Relaxed structures: R-3c LaCuO3(10-14) on Pm-3m SrTiO3(110)

1 cell of LaCuO3(10-14) on 2 of SrTiO3(110), with [1-210] along [1-10]; the film is strained by +1.5% and +0.9% in the plane and −0.7% along its normal. The learned potential PET-MAD placed the film on the substrate, for up to three pairs of terminations. DFT then relaxed up to 6 Å on each side of the interface, with the rest of the substrate held and the rest of the film rigid, and the same atoms of each slab alone.

The interface (10 Cu, 10 La, 72 O, 14 Sr and 14 Ti atoms), relaxed in r2SCAN+rVV10:
120
Lattice="0 5.5182 0 -7.804 0 0 0 0 46.08" pbc="T T F"
O -5.85 4.438 7.057
O -1.948 4.438 7.057
O -7.802 2.602 7.963
O -3.9 2.602 7.963
Sr -7.802 0.075 8.139
Sr -3.901 0.075 8.139
Ti -5.852 3.034 8.086
Ti -1.95 3.034 8.086
O -5.852 1.203 9.376
O -1.95 1.203 9.376
O -5.854 3.964 9.636
O -1.952 3.964 9.636
Ti -5.851 0.065 10.863
Ti -1.949 0.065 10.863
Sr -7.803 2.793 10.909
Sr -3.901 2.793 10.909
O -3.902 5.502 10.871
O 0 5.502 10.871
O -5.853 1.38 12.256
O -1.951 1.38 12.256
O -5.853 4.139 12.256
O -1.951 4.139 12.256
Sr -3.902 0 13.636
Sr 0 0 13.636
Ti -5.853 2.759 13.636
O -3.902 2.759 13.636
Ti -1.951 2.759 13.636
O 0 2.759 13.636
O -5.853 1.38 15.015
O -1.951 1.38 15.015
O -5.853 4.139 15.015
O -1.951 4.139 15.015
Ti -5.853 0 16.395
O -3.902 0 16.395
Ti -1.951 0 16.395
O 0 0 16.395
Sr -3.902 2.759 16.395
Sr 0 2.759 16.395
O -5.853 1.38 17.774
O -1.951 1.38 17.774
O -5.853 4.139 17.774
O -1.951 4.139 17.774
Sr -3.902 0 19.154
Sr 0 0 19.154
Ti -5.853 2.759 19.154
O -3.902 2.759 19.154
Ti -1.951 2.759 19.154
O 0 2.759 19.154
O -5.831 1.34 20.491
O -1.931 4.18 20.492
O -1.982 1.416 20.567
O -5.882 4.103 20.568
Ti -5.833 0.007 21.913
O -0.008 0.077 21.908
Sr -7.788 2.759 21.893
Sr -3.886 2.761 21.893
O -3.91 5.444 21.914
Ti -1.93 5.513 21.913
O -5.785 1.466 23.202
O -1.877 4.059 23.203
O -2.041 1.312 23.354
O -5.948 4.213 23.354
Ti -5.848 2.747 24.648
Ti -1.946 2.777 24.648
Sr -7.781 0 24.704
Sr -3.878 0.006 24.704
O -0.013 2.601 24.689
O -3.915 2.924 24.68
O -5.715 1.315 25.918
O -1.82 4.211 25.919
O -2.124 1.544 26.145
O -6.019 3.981 26.147
Cu -5.885 0.013 27.359
O -0.034 0.26 27.415
La -3.92 2.776 27.389
La -0.018 2.755 27.39
O -3.936 5.271 27.421
Cu -1.984 5.517 27.359
O -5.728 1.511 28.574
O -1.821 4.022 28.574
O -2.171 1.253 28.826
O -6.078 4.282 28.826
La -3.962 0.003 30.028
La -0.06 0.014 30.028
O -0.073 2.513 30.034
Cu -5.924 2.766 30.039
Cu -2.022 2.77 30.039
O -3.975 3.023 30.028
O -5.754 1.23 31.239
O -1.856 4.308 31.237
O -2.248 1.542 31.521
O -6.145 3.998 31.522
Cu -5.972 0.01 32.701
Cu -2.071 0.011 32.701
O -0.127 0.287 32.699
La -4.023 2.767 32.702
La -0.121 2.77 32.701
O -4.015 5.245 32.703
O -5.8 1.532 33.904
O -1.887 4 33.903
O -2.297 1.24 34.23
O -6.197 4.3 34.226
La -4.066 0.014 35.401
La -0.162 0.005 35.401
O -0.17 2.513 35.402
Cu -6.02 2.786 35.376
Cu -2.116 2.752 35.376
O -4.073 3.028 35.401
O -5.873 1.281 36.443
O -1.966 4.258 36.445
O -2.345 1.471 37.071
O -6.248 4.069 37.073
O -0.251 0.244 38.013
La -0.273 2.73 38.038
La -4.177 2.806 38.038
O -4.151 5.302 38.008
Cu -6.105 0.153 38.092
Cu -2.203 5.385 38.088
O -6.034 1.758 39.031
O -2.135 3.779 39.028

The strained slab of R-3c LaCuO3(10-14) alone (10 Cu, 10 La and 30 O atoms), relaxed in r2SCAN+rVV10:
50
Lattice="0 5.5182 0 -7.804 0 0 0 0 25.92" pbc="T T F"
O -1.985 1.739 6.639
O -5.887 3.815 6.639
Cu -1.923 0.154 7.578
La -7.756 2.737 7.634
La -3.855 2.818 7.634
Cu -5.826 5.401 7.578
O -7.78 0.222 7.686
O -3.879 5.333 7.687
O -5.698 1.493 8.61
O -1.796 4.061 8.609
O -2.11 1.284 9.231
O -6.014 4.271 9.231
La -3.945 0.01 10.258
La -0.043 0.028 10.259
O -0.039 2.556 10.275
Cu -5.895 2.756 10.295
Cu -1.994 2.8 10.294
O -3.942 3.001 10.271
O -5.738 1.219 11.43
O -1.84 4.339 11.427
O -2.185 1.587 11.815
O -6.083 3.974 11.815
Cu -5.949 0.021 12.946
Cu -2.048 0.021 12.947
O -0.103 0.297 12.944
La -4 2.777 12.947
La -0.098 2.78 12.946
O -3.992 5.255 12.948
O -5.777 1.542 14.149
O -1.864 4.01 14.148
O -2.273 1.25 14.475
O -6.173 4.31 14.471
La -4.043 0.024 15.647
La -0.139 0.015 15.646
O -0.147 2.523 15.647
Cu -5.997 2.796 15.621
Cu -2.093 2.763 15.621
O -4.05 3.039 15.646
O -5.85 1.291 16.688
O -1.942 4.268 16.691
O -2.322 1.481 17.316
O -6.225 4.08 17.318
Cu -6.082 0.163 18.337
O -0.228 0.254 18.258
La -0.25 2.741 18.284
La -4.154 2.816 18.283
O -4.128 5.312 18.253
Cu -2.179 5.395 18.333
O -6.011 1.768 19.276
O -2.112 3.789 19.273

The interface (10 Cu, 10 La, 72 O, 14 Sr and 14 Ti atoms), relaxed in r2SCAN+rVV10:
120
Lattice="0 5.5182 0 -7.804 0 0 0 0 46.08" pbc="T T F"
O -5.85 4.438 7.038
O -1.948 4.438 7.038
O -7.802 2.602 7.944
O -3.9 2.602 7.944
Sr -7.802 0.075 8.12
Sr -3.901 0.075 8.12
Ti -5.852 3.034 8.067
Ti -1.95 3.034 8.067
O -5.852 1.203 9.357
O -1.95 1.203 9.357
O -5.854 3.964 9.617
O -1.952 3.964 9.617
Ti -5.851 0.065 10.844
Ti -1.949 0.065 10.844
Sr -7.803 2.793 10.89
Sr -3.901 2.793 10.89
O -3.902 5.502 10.852
O 0 5.502 10.852
O -5.853 1.38 12.237
O -1.951 1.38 12.237
O -5.853 4.139 12.237
O -1.951 4.139 12.237
Sr -3.902 0 13.616
Sr 0 0 13.616
Ti -5.853 2.759 13.616
O -3.902 2.759 13.616
Ti -1.951 2.759 13.616
O 0 2.759 13.616
O -5.853 1.38 14.996
O -1.951 1.38 14.996
O -5.853 4.139 14.996
O -1.951 4.139 14.996
Ti -5.853 0 16.375
O -3.902 0 16.375
Ti -1.951 0 16.375
O 0 0 16.375
Sr -3.902 2.759 16.375
Sr 0 2.759 16.375
O -5.853 1.38 17.755
O -1.951 1.38 17.755
O -5.853 4.139 17.755
O -1.951 4.139 17.755
Sr -3.902 0 19.134
Sr 0 0 19.134
Ti -5.853 2.759 19.134
O -3.902 2.759 19.134
Ti -1.951 2.759 19.134
O 0 2.759 19.134
O -1.928 1.344 20.475
O -5.885 1.414 20.544
O -1.982 4.107 20.545
O -5.831 4.177 20.476
Ti -1.933 0.005 21.893
O -3.91 0.083 21.89
Sr -7.788 2.76 21.874
Sr -3.888 2.758 21.874
O -0.008 5.441 21.893
Ti -5.834 5.512 21.894
O -1.877 1.461 23.188
O -5.776 4.069 23.192
O -5.949 1.321 23.328
O -2.049 4.207 23.329
Ti -1.945 2.744 24.627
Ti -5.849 2.771 24.631
Sr -7.78 0.003 24.687
O -3.915 2.595 24.668
O -0.014 2.93 24.662
Sr -3.881 5.513 24.686
O -1.81 1.322 25.906
O -5.715 4.204 25.912
O -6.029 1.539 26.118
O -2.125 3.992 26.118
Cu -5.886 5.503 27.345
Cu -1.982 5.517 27.337
O -3.94 0.251 27.4
La -3.919 2.744 27.37
La -0.018 2.762 27.374
O -0.029 5.252 27.4
O -1.82 1.473 28.557
O -5.717 3.998 28.569
O -6.076 1.232 28.801
O -2.179 4.244 28.79
La -3.958 -0.001 30.008
O -3.97 2.493 30.02
Cu -5.921 2.753 30.026
Cu -2.02 2.754 30.019
O -0.07 3.011 30.008
La -0.066 5.512 30.018
O -1.837 1.247 31.232
O -5.752 4.294 31.231
O -6.146 1.523 31.506
O -2.249 4.029 31.473
O -4.013 0.269 32.692
La -4.021 2.747 32.69
La -0.119 2.744 32.69
O -0.125 5.227 32.688
Cu -5.97 5.503 32.69
Cu -2.069 5.503 32.69
O -1.885 1.514 33.892
O -5.798 3.982 33.892
O -2.293 4.239 34.077
O -6.227 1.215 34.212
O -4.054 2.457 35.34
Cu -2.112 2.75 35.336
La -4.08 5.516 35.349
La -0.201 0.034 35.421
Cu -6.012 2.725 35.358
O -0.162 2.997 35.394
O -5.846 4.229 36.433
O -2.312 4.132 36.544
O -1.94 1.362 36.88
O -6.199 1.477 37.025
O -4.076 0.277 38.003
La -4.092 2.841 37.968
La -0.185 2.925 38.038
O -0.173 5.337 37.955
Cu -6.018 5.431 38.068
Cu -2.141 5.406 38.072
O -5.97 3.815 39.002
O -2.2 3.803 39.049

The strained slab of R-3c LaCuO3(10-14) alone (10 Cu, 10 La and 30 O atoms), relaxed in r2SCAN+rVV10:
50
Lattice="0 5.5182 0 -7.804 0 0 0 0 25.92" pbc="T T F"
O -5.974 1.631 6.641
O -1.924 1.633 6.587
Cu -5.918 0.045 7.589
Cu -1.985 0.065 7.568
La -3.946 2.547 7.597
O -3.96 0.155 7.694
La -0.042 2.624 7.693
O -0.048 5.244 7.702
O -5.736 3.992 8.63
O -2.179 4.068 8.706
O -1.83 1.324 9.109
O -6.076 1.259 9.224
O -3.961 2.501 10.242
La -3.928 5.467 10.208
Cu -5.917 2.779 10.297
Cu -2.014 2.754 10.284
O -0.071 3.018 10.303
La -0.061 5.501 10.324
O -5.721 4.314 11.441
O -1.82 1.359 11.613
O -2.255 4.128 11.622
O -6.1 1.572 11.824
Cu -5.948 0.002 12.956
Cu -2.047 0.001 12.957
O -3.991 0.285 12.959
La -3.999 2.763 12.957
La -0.097 2.76 12.956
O -0.103 5.244 12.954
O -1.863 1.53 14.159
O -5.776 3.998 14.159
O -2.271 4.255 14.343
O -6.205 1.231 14.478
La -4.058 0.015 15.616
O -4.032 2.473 15.606
Cu -5.99 2.741 15.625
Cu -2.09 2.767 15.602
La -0.179 0.05 15.688
O -0.14 3.014 15.661
O -5.824 4.245 16.7
O -2.289 4.148 16.81
O -1.918 1.378 17.147
O -6.177 1.494 17.291
La -4.07 2.857 18.235
O -0.151 5.354 18.222
O -4.054 0.294 18.269
La -0.163 2.942 18.304
Cu -5.996 5.448 18.335
Cu -2.119 5.423 18.338
O -5.948 3.831 19.268
O -2.178 3.82 19.315
